Relaxed structures: Fd-3m Si(100) on P31c Si3N4(10-10)

6 cells of Si(100) on 2 of Si3N4(10-10), with [011] along [1-210]; the film is strained by +0.8% and −2.5% in the plane and +0.8% along its normal. The learned potential PET-MAD placed the film on the substrate, for up to three pairs of terminations. DFT then relaxed up to 6 Å on each side of the interface, with the rest of the substrate held and the rest of the film rigid, and the same atoms of each slab alone.

The interface (H12N96Si174), relaxed in r2SCAN+rVV10:
282
Lattice="0 7.7442 0 -11.2272 0 0 0 0 57.6" pbc="T T F"
Si -5.657 0.753 7.076
Si -0.044 0.753 7.076
N -9.63 1.053 7.218
N -4.016 1.053 7.218
N -9.039 3.832 7.353
N -3.425 3.832 7.353
N -6.952 1.631 7.548
N -1.338 1.631 7.548
N -11.148 6.882 7.567
N -5.534 6.882 7.567
Si -8.588 2.337 7.7
Si -2.974 2.337 7.7
N -8.276 6.314 7.924
N -2.663 6.314 7.924
Si -9.547 7.311 8.178
Si -3.933 7.311 8.178
Si -8.569 4.718 8.668
Si -2.955 4.718 8.668
Si -6.773 6.425 8.687
Si -1.159 6.425 8.687
Si -6.821 1.581 9.366
Si -1.208 1.581 9.366
N -6.881 4.861 9.363
N -1.267 4.861 9.363
N -8.334 2.305 9.517
N -2.721 2.305 9.517
N -9.642 7.73 9.848
N -4.028 7.73 9.848
N -11.06 2.429 9.855
N -5.447 2.429 9.855
N -6.766 7.704 9.861
N -1.152 7.704 9.861
N -9.76 4.974 9.981
N -4.146 4.974 9.981
Si -5.645 4.106 10.293
Si -0.031 4.106 10.293
Si -9.627 1.611 10.379
Si -4.014 1.611 10.379
Si -9.611 6.413 10.931
Si -3.997 6.413 10.931
Si -6.785 7.4 11.534
Si -1.172 7.4 11.534
N -8.209 6.502 11.93
N -2.595 6.502 11.93
N -5.929 3.872 12.025
N -0.316 3.872 12.025
N -11.004 6.506 11.953
N -5.39 6.506 11.953
N -9.697 1.687 12.1
N -4.083 1.687 12.1
N -6.89 1.158 12.405
N -1.277 1.158 12.405
Si -5.615 2.301 12.676
Si -0.001 2.301 12.676
Si -5.615 5.221 13.06
Si -0.001 5.221 13.06
Si -8.422 1.349 13.226
Si -2.808 1.349 13.226
Si -8.422 6.173 13.61
Si -2.808 6.173 13.61
N -9.697 5.03 13.88
N -4.083 5.03 13.88
N -6.89 5.559 14.185
N -1.277 5.559 14.185
N -8.736 0 14.261
N -3.123 0 14.261
N -8.203 2.628 14.383
N -2.589 2.628 14.383
N -11.009 2.664 14.362
N -5.396 2.664 14.362
Si -9.587 3.558 14.797
Si -3.973 3.558 14.797
Si -6.78 2.557 15.375
Si -1.166 2.557 15.375
Si -8.422 0.222 15.947
Si -2.808 0.222 15.947
Si -6.78 5.501 15.918
Si -1.166 5.501 15.918
N -6.89 1.028 16.191
N -1.277 1.028 16.191
N -9.584 3.872 16.496
N -6.777 3.872 16.496
N -3.97 3.872 16.496
N -1.163 3.872 16.496
N -11.009 6.324 16.517
N -8.203 6.324 16.475
N -5.396 6.324 16.517
N -2.589 6.324 16.475
N -9.697 1.028 16.801
N -4.083 1.028 16.801
Si -5.615 0.222 17.046
Si -0.001 0.222 17.046
Si -9.587 5.501 17.074
Si -3.973 5.501 17.074
Si -9.587 2.557 17.617
Si -3.973 2.557 17.617
Si -6.78 3.558 18.196
Si -1.166 3.558 18.196
N -11.009 2.628 18.609
N -5.396 2.628 18.609
N -8.203 2.664 18.63
N -2.589 2.664 18.63
N -5.929 0 18.732
N -0.316 0 18.732
N -9.697 5.559 18.807
N -4.083 5.559 18.807
N -6.89 5.03 19.112
N -1.277 5.03 19.112
Si -5.615 6.173 19.383
Si -0.001 6.173 19.383
Si -5.615 1.349 19.767
Si -0.001 1.349 19.767
Si -8.422 5.221 19.932
Si -2.808 5.221 19.932
Si -8.422 2.301 20.316
Si -2.808 2.301 20.316
N -9.697 1.158 20.587
N -4.083 1.158 20.587
N -6.909 1.666 20.867
N -1.27 1.691 20.915
N -8.753 3.874 20.958
N -3.094 3.873 20.991
N -11.019 6.539 21.081
N -8.208 6.514 21.074
N -5.384 6.534 21.058
N -2.575 6.487 21.109
Si -9.591 7.443 21.485
Si -3.966 7.406 21.515
Si -6.778 6.449 22.049
Si -1.162 6.441 22.124
Si -6.795 1.624 22.589
Si -8.418 4.12 22.634
Si -1.142 1.649 22.657
Si -2.771 4.107 22.678
N -6.871 4.906 22.806
N -5.348 2.436 23.021
N -1.263 4.927 23.004
N -6.759 0.005 23.18
N -9.594 0.08 23.156
N -8.192 2.479 23.165
N -2.579 2.454 23.227
N -3.972 7.666 23.24
N -1.189 0.015 23.254
N -11.024 2.522 23.299
N -4.048 4.885 23.543
N -9.667 4.966 23.502
Si -5.585 4.062 23.585
Si -4.01 1.581 23.663
Si -9.579 1.686 23.798
Si -11.174 4.163 23.866
Si -9.594 6.532 24.268
Si -3.999 6.379 24.46
Si -6.773 7.418 24.883
Si -1.198 7.456 24.977
N -6.024 3.723 25.171
N -10.979 6.604 25.291
N -8.259 6.694 25.293
N -4.126 1.649 25.403
N -5.493 6.352 25.365
N -9.639 1.733 25.523
N -0.049 4.009 25.638
N -2.625 6.576 25.55
N -6.9 1.097 25.808
N -1.223 1.287 25.777
Si -5.678 2.267 26.024
Si -2.667 2.12 26.093
Si -11.07 2.378 26.257
Si -6.181 4.957 26.336
Si -10.729 5.443 26.581
Si -8.466 1.164 26.699
Si -8.3 5.797 26.829
Si -2.739 6.024 27.277
Si -2.406 3.635 27.718
Si -5.859 3.288 28.02
Si -0.667 6.388 28.488
Si -0.314 2.72 28.566
Si -8.051 2.779 28.618
Si -4.602 6.582 28.764
Si -7.224 6.665 28.779
Si -3.996 2.86 29.181
Si -0.328 0.694 29.839
Si -7.736 0.875 30.023
Si -0.276 4.624 30.022
Si -4.04 0.734 30.127
Si -7.764 4.706 30.057
Si -4.059 4.856 30.332
Si -9.671 0.772 31.36
Si -2.11 0.774 31.424
Si -9.636 4.727 31.449
Si -5.928 0.835 31.494
Si -2.095 4.702 31.517
Si -5.985 4.685 31.56
Si -9.658 2.754 32.818
Si -5.915 2.754 32.818
Si -2.173 2.754 32.818
Si -9.658 6.626 32.818
Si -5.915 6.626 32.818
Si -2.173 6.626 32.818
Si -7.787 2.754 34.21
Si -4.044 2.754 34.21
Si -0.302 2.754 34.21
Si -7.787 6.626 34.21
Si -4.044 6.626 34.21
Si -0.302 6.626 34.21
Si -7.786 0.818 35.555
Si -4.044 0.818 35.555
Si -0.302 0.818 35.555
Si -7.786 4.69 35.555
Si -4.044 4.69 35.555
Si -0.302 4.69 35.555
Si -9.658 0.818 36.947
Si -5.915 0.818 36.947
Si -2.173 0.818 36.947
Si -9.658 4.69 36.947
Si -5.915 4.69 36.947
Si -2.173 4.69 36.947
Si -9.658 2.754 38.291
Si -5.915 2.754 38.291
Si -2.173 2.754 38.291
Si -9.658 6.626 38.291
Si -5.915 6.626 38.291
Si -2.173 6.626 38.291
Si -7.787 2.754 39.684
Si -4.044 2.754 39.684
Si -0.302 2.754 39.684
Si -7.787 6.626 39.684
Si -4.044 6.626 39.684
Si -0.302 6.626 39.684
Si -7.786 0.818 41.028
Si -4.044 0.818 41.028
Si -0.302 0.818 41.028
Si -7.786 4.69 41.028
Si -4.044 4.69 41.028
Si -0.302 4.69 41.028
Si -9.658 0.818 42.42
Si -5.915 0.818 42.42
Si -2.173 0.818 42.42
Si -9.658 4.69 42.42
Si -5.915 4.69 42.42
Si -2.173 4.69 42.42
Si -9.658 2.754 43.765
Si -5.915 2.754 43.765
Si -2.173 2.754 43.765
Si -9.658 6.626 43.765
Si -5.915 6.626 43.765
Si -2.173 6.626 43.765
Si -7.787 2.758 45.154
Si -4.045 2.758 45.154
Si -0.302 2.758 45.154
Si -7.787 6.63 45.154
Si -4.045 6.63 45.154
Si -0.302 6.63 45.154
Si -7.757 0.822 46.496
Si -4.014 0.822 46.496
Si -0.272 0.822 46.496
Si -7.757 4.694 46.496
Si -4.014 4.694 46.496
Si -0.272 4.694 46.496
Si -9.624 0.827 47.886
Si -5.882 0.827 47.886
Si -2.139 0.827 47.886
Si -9.624 4.699 47.886
Si -5.882 4.699 47.886
Si -2.139 4.699 47.886
Si -9.948 2.762 49.161
Si -6.205 2.762 49.161
Si -2.463 2.762 49.161
Si -9.948 6.634 49.161
Si -6.205 6.634 49.161
Si -2.463 6.634 49.161
H -7.684 2.764 49.332
H -3.942 2.764 49.332
H -0.199 2.764 49.332
H -7.684 6.636 49.332
H -3.942 6.636 49.332
H -0.199 6.636 49.332
H -9.455 2.762 50.562
H -5.712 2.762 50.562
H -1.97 2.762 50.562
H -9.455 6.634 50.562
H -5.712 6.634 50.562
H -1.97 6.634 50.562

The strained slab of Fd-3m Si(100) alone (H12Si102), relaxed in r2SCAN+rVV10:
114
Lattice="0 7.7442 0 -11.2272 0 0 0 0 38.4" pbc="T T F"
Si -9.778 2.128 7.504
Si -6.108 2.129 7.504
Si -2.33 7.183 7.479
Si -2.329 1.672 8.236
Si -9.842 7.661 8.237
Si -6.045 7.661 8.237
Si -7.943 2.552 8.961
Si -4.31 2.597 8.979
Si -0.348 2.596 8.98
Si -4.096 6.652 8.968
Si -0.563 6.652 8.967
Si -7.943 6.627 9.06
Si -7.943 4.567 10.268
Si -4.204 4.623 10.253
Si -0.455 4.623 10.254
Si -7.943 0.81 10.518
Si -4.202 0.751 10.488
Si -0.456 0.75 10.488
Si -9.816 4.617 11.709
Si -6.071 4.617 11.709
Si -2.33 4.608 11.701
Si -9.819 0.743 11.861
Si -6.067 0.743 11.861
Si -2.329 0.729 11.851
Si -9.815 2.676 13.134
Si -6.072 2.676 13.134
Si -2.33 2.676 13.134
Si -9.815 6.548 13.134
Si -6.072 6.548 13.134
Si -2.33 6.548 13.134
Si -7.944 2.676 14.526
Si -4.201 2.676 14.526
Si -0.459 2.676 14.526
Si -7.944 6.548 14.526
Si -4.201 6.548 14.526
Si -0.459 6.548 14.526
Si -7.943 0.74 15.871
Si -4.201 0.74 15.871
Si -0.459 0.74 15.871
Si -7.943 4.612 15.871
Si -4.201 4.612 15.871
Si -0.459 4.612 15.871
Si -9.815 0.74 17.263
Si -6.072 0.74 17.263
Si -2.33 0.74 17.263
Si -9.815 4.612 17.263
Si -6.072 4.612 17.263
Si -2.33 4.612 17.263
Si -9.815 2.676 18.608
Si -6.072 2.676 18.608
Si -2.33 2.676 18.608
Si -9.815 6.548 18.608
Si -6.072 6.548 18.608
Si -2.33 6.548 18.608
Si -7.944 2.676 20
Si -4.201 2.676 20
Si -0.459 2.676 20
Si -7.944 6.548 20
Si -4.201 6.548 20
Si -0.459 6.548 20
Si -7.943 0.74 21.344
Si -4.201 0.74 21.344
Si -0.459 0.74 21.344
Si -7.943 4.612 21.344
Si -4.201 4.612 21.344
Si -0.459 4.612 21.344
Si -9.815 0.74 22.737
Si -6.072 0.74 22.737
Si -2.33 0.74 22.737
Si -9.815 4.612 22.737
Si -6.072 4.612 22.737
Si -2.33 4.612 22.737
Si -9.815 2.676 24.081
Si -6.072 2.676 24.081
Si -2.33 2.676 24.081
Si -9.815 6.548 24.081
Si -6.072 6.548 24.081
Si -2.33 6.548 24.081
Si -7.944 2.68 25.47
Si -4.202 2.68 25.47
Si -0.459 2.68 25.47
Si -7.944 6.552 25.47
Si -4.202 6.552 25.47
Si -0.459 6.552 25.47
Si -7.914 0.744 26.812
Si -4.171 0.744 26.812
Si -0.429 0.744 26.812
Si -7.914 4.616 26.812
Si -4.171 4.616 26.812
Si -0.429 4.616 26.812
Si -9.781 0.749 28.202
Si -6.039 0.749 28.202
Si -2.296 0.749 28.202
Si -9.781 4.621 28.202
Si -6.039 4.621 28.202
Si -2.296 4.621 28.202
Si -10.105 2.684 29.478
Si -6.363 2.684 29.478
Si -2.62 2.684 29.478
Si -10.105 6.556 29.478
Si -6.363 6.556 29.478
Si -2.62 6.556 29.478
H -7.841 2.687 29.648
H -4.099 2.687 29.648
H -0.356 2.687 29.648
H -7.841 6.559 29.648
H -4.099 6.559 29.648
H -0.356 6.559 29.648
H -9.612 2.684 30.878
H -5.869 2.684 30.878
H -2.127 2.684 30.878
H -9.612 6.556 30.878
H -5.869 6.556 30.878
H -2.127 6.556 30.878

The interface (H12N96Si174), relaxed in r2SCAN+rVV10:
282
Lattice="0 7.7442 0 -11.2272 0 0 0 0 60.48" pbc="T T F"
N -10.384 6.242 7.845
N -4.771 6.242 7.845
N -9.709 1.291 8.028
N -4.096 1.291 8.028
N -8.443 3.973 8.425
N -2.829 3.973 8.425
Si -10.549 0.008 8.536
Si -4.936 0.008 8.536
Si -9.388 5.329 8.727
Si -3.775 5.329 8.727
Si -9.474 2.566 9.037
Si -3.86 2.566 9.037
Si -7.068 3.574 9.695
Si -1.454 3.574 9.695
N -11.09 2.799 9.932
N -5.476 2.799 9.932
N -5.782 0 10.078
N -0.168 0 10.078
N -8.212 2.407 10.235
N -2.599 2.407 10.235
N -9.683 5.553 10.401
N -4.07 5.553 10.401
N -6.954 5.07 10.6
N -1.34 5.07 10.6
Si -5.631 6.179 10.855
Si -0.017 6.179 10.855
Si -5.647 1.431 11.123
Si -0.034 1.431 11.123
Si -8.431 5.232 11.518
Si -2.817 5.232 11.518
Si -8.442 2.238 11.884
Si -2.828 2.238 11.884
N -9.784 1.181 12.097
N -4.171 1.181 12.097
N -6.88 1.651 12.384
N -1.266 1.651 12.384
N -8.733 3.848 12.488
N -3.12 3.848 12.488
N -11.046 6.541 12.543
N -5.433 6.541 12.543
N -8.233 6.516 12.637
N -2.62 6.516 12.637
Si -9.64 7.454 12.999
Si -4.027 7.454 12.999
Si -6.78 6.429 13.584
Si -1.166 6.429 13.584
Si -6.78 1.629 14.128
Si -1.166 1.629 14.128
Si -8.422 4.094 14.156
Si -2.808 4.094 14.156
N -6.89 4.9 14.401
N -1.277 4.9 14.401
N -9.584 0 14.706
N -6.777 0 14.706
N -3.97 0 14.706
N -1.163 0 14.706
N -11.009 2.452 14.727
N -8.203 2.452 14.685
N -5.396 2.452 14.727
N -2.589 2.452 14.685
N -9.697 4.9 15.011
N -4.083 4.9 15.011
Si -9.587 1.629 15.284
Si -3.973 1.629 15.284
Si -5.615 4.094 15.255
Si -0.001 4.094 15.255
Si -9.587 6.429 15.827
Si -3.973 6.429 15.827
Si -6.78 7.431 16.405
Si -1.166 7.431 16.405
N -11.009 6.5 16.819
N -8.203 6.536 16.84
N -5.396 6.5 16.819
N -2.589 6.536 16.84
N -5.929 3.872 16.941
N -0.316 3.872 16.941
N -9.697 1.687 17.017
N -4.083 1.687 17.017
N -6.89 1.158 17.322
N -1.277 1.158 17.322
Si -5.615 2.301 17.592
Si -0.001 2.301 17.592
Si -5.615 5.221 17.976
Si -0.001 5.221 17.976
Si -8.422 1.349 18.142
Si -2.808 1.349 18.142
Si -8.422 6.173 18.526
Si -2.808 6.173 18.526
N -9.697 5.03 18.796
N -4.083 5.03 18.796
N -6.89 5.559 19.102
N -1.277 5.559 19.102
N -8.736 0 19.177
N -3.123 0 19.177
N -8.203 2.628 19.3
N -2.589 2.628 19.3
N -11.009 2.664 19.279
N -5.396 2.664 19.279
Si -9.587 3.558 19.713
Si -3.973 3.558 19.713
Si -6.78 2.557 20.291
Si -1.166 2.557 20.291
Si -6.78 5.501 20.834
Si -1.166 5.501 20.834
Si -8.422 0.222 20.863
Si -2.808 0.222 20.863
N -6.89 1.028 21.107
N -1.277 1.028 21.107
N -9.584 3.872 21.412
N -6.777 3.872 21.412
N -3.97 3.872 21.412
N -1.163 3.872 21.412
N -11.009 6.324 21.433
N -8.203 6.324 21.391
N -5.396 6.324 21.433
N -2.589 6.324 21.391
N -9.697 1.028 21.718
N -4.083 1.028 21.718
Si -5.615 0.222 21.962
Si -0.001 0.222 21.962
Si -9.587 5.501 21.991
Si -3.973 5.501 21.991
Si -9.614 2.564 22.499
Si -3.99 2.552 22.559
Si -6.743 3.559 23.097
Si -1.206 3.591 23.121
N -11.057 2.636 23.462
N -8.198 2.706 23.451
N -5.407 2.595 23.577
N -2.633 2.705 23.603
N -0.376 7.711 23.615
N -9.671 5.539 23.696
N -5.874 7.733 23.692
N -4.027 5.557 23.772
N -6.818 5.015 24.019
N -1.254 5.041 24.077
Si -11.181 6.168 24.284
Si -5.549 6.17 24.366
Si -0.057 1.344 24.579
Si -5.658 1.327 24.787
Si -8.366 5.225 24.781
Si -2.757 5.279 24.957
Si -8.463 2.295 25.068
N -9.729 1.172 25.237
Si -2.85 2.363 25.303
N -4.122 1.205 25.666
N -7.052 1.629 25.823
N -1.279 1.697 25.759
N -8.715 3.856 25.812
N -8.091 6.506 25.848
N -10.845 6.542 25.93
N -2.99 3.927 26.046
N -5.327 6.484 26.101
N -2.491 6.592 26.115
Si -9.418 7.543 26.271
Si -3.936 7.464 26.648
Si -6.801 6.387 27.006
Si -0.954 6.489 26.983
Si -7.851 1.107 27.401
Si -1.191 1.568 27.445
Si -8.113 3.744 27.375
Si -2.489 4.065 27.749
N -1.02 5.066 27.923
N -0.557 0.126 27.985
N -7.18 4.985 27.956
N -6.85 7.689 28.116
N -8.338 2.427 28.282
N -2.066 2.546 28.361
Si -3.795 7.458 29.249
Si -3.759 5.052 29.477
Si -0.263 5.14 29.54
Si -7.405 5.094 29.736
Si -0.122 7.515 29.68
Si -7.336 7.44 29.796
Si -9.463 4.412 30.635
Si -9.363 0.438 30.714
Si -2.043 0.405 30.793
Si -5.441 0.364 30.874
Si -5.533 4.372 30.855
Si -1.996 4.493 30.949
Si -9.399 2.437 32.003
Si -5.582 2.379 32.114
Si -1.944 2.416 32.076
Si -9.435 6.278 32.154
Si -5.569 6.241 32.294
Si -1.953 6.354 32.322
Si -7.526 2.416 33.475
Si -0.031 2.408 33.477
Si -3.754 2.417 33.552
Si -7.538 6.282 33.554
Si -0.026 6.302 33.6
Si -3.772 6.285 33.689
Si -7.517 0.48 34.908
Si -3.775 0.48 34.908
Si -0.032 0.48 34.908
Si -7.517 4.352 34.908
Si -3.775 4.352 34.908
Si -0.032 4.352 34.908
Si -9.388 0.48 36.3
Si -5.646 0.48 36.3
Si -1.903 0.48 36.3
Si -9.388 4.352 36.3
Si -5.646 4.352 36.3
Si -1.903 4.352 36.3
Si -9.388 2.416 37.645
Si -5.646 2.416 37.645
Si -1.903 2.416 37.645
Si -9.388 6.288 37.645
Si -5.646 6.288 37.645
Si -1.903 6.288 37.645
Si -7.517 2.416 39.037
Si -3.775 2.416 39.037
Si -0.032 2.416 39.037
Si -7.517 6.288 39.037
Si -3.775 6.288 39.037
Si -0.032 6.288 39.037
Si -7.517 0.48 40.382
Si -3.775 0.48 40.382
Si -0.032 0.48 40.382
Si -7.517 4.352 40.382
Si -3.775 4.352 40.382
Si -0.032 4.352 40.382
Si -9.388 0.48 41.774
Si -5.646 0.48 41.774
Si -1.903 0.48 41.774
Si -9.388 4.352 41.774
Si -5.646 4.352 41.774
Si -1.903 4.352 41.774
Si -9.388 2.416 43.118
Si -5.646 2.416 43.118
Si -1.903 2.416 43.118
Si -9.388 6.288 43.118
Si -5.646 6.288 43.118
Si -1.903 6.288 43.118
Si -7.517 2.416 44.51
Si -3.775 2.416 44.51
Si -0.032 2.416 44.51
Si -7.517 6.288 44.51
Si -3.775 6.288 44.51
Si -0.032 6.288 44.51
Si -7.517 0.48 45.855
Si -3.775 0.48 45.855
Si -0.032 0.48 45.855
Si -7.517 4.352 45.855
Si -3.775 4.352 45.855
Si -0.032 4.352 45.855
Si -9.389 0.484 47.244
Si -5.647 0.484 47.244
Si -1.904 0.484 47.244
Si -9.389 4.356 47.244
Si -5.647 4.356 47.244
Si -1.904 4.356 47.244
Si -9.358 2.42 48.586
Si -5.616 2.42 48.586
Si -1.874 2.42 48.586
Si -9.358 6.292 48.586
Si -5.616 6.292 48.586
Si -1.874 6.292 48.586
Si -11.226 2.425 49.976
Si -7.484 2.425 49.976
Si -3.741 2.425 49.976
Si -11.226 6.297 49.976
Si -7.484 6.297 49.976
Si -3.741 6.297 49.976
Si -7.807 0.488 51.252
Si -4.065 0.488 51.252
Si -0.322 0.488 51.252
Si -7.807 4.36 51.252
Si -4.065 4.36 51.252
Si -0.322 4.36 51.252
H -9.286 0.49 51.422
H -5.543 0.49 51.422
H -1.801 0.49 51.422
H -9.286 4.362 51.422
H -5.543 4.362 51.422
H -1.801 4.362 51.422
H -11.056 0.488 52.652
H -7.314 0.488 52.652
H -3.572 0.488 52.652
H -11.056 4.36 52.652
H -7.314 4.36 52.652
H -3.572 4.36 52.652
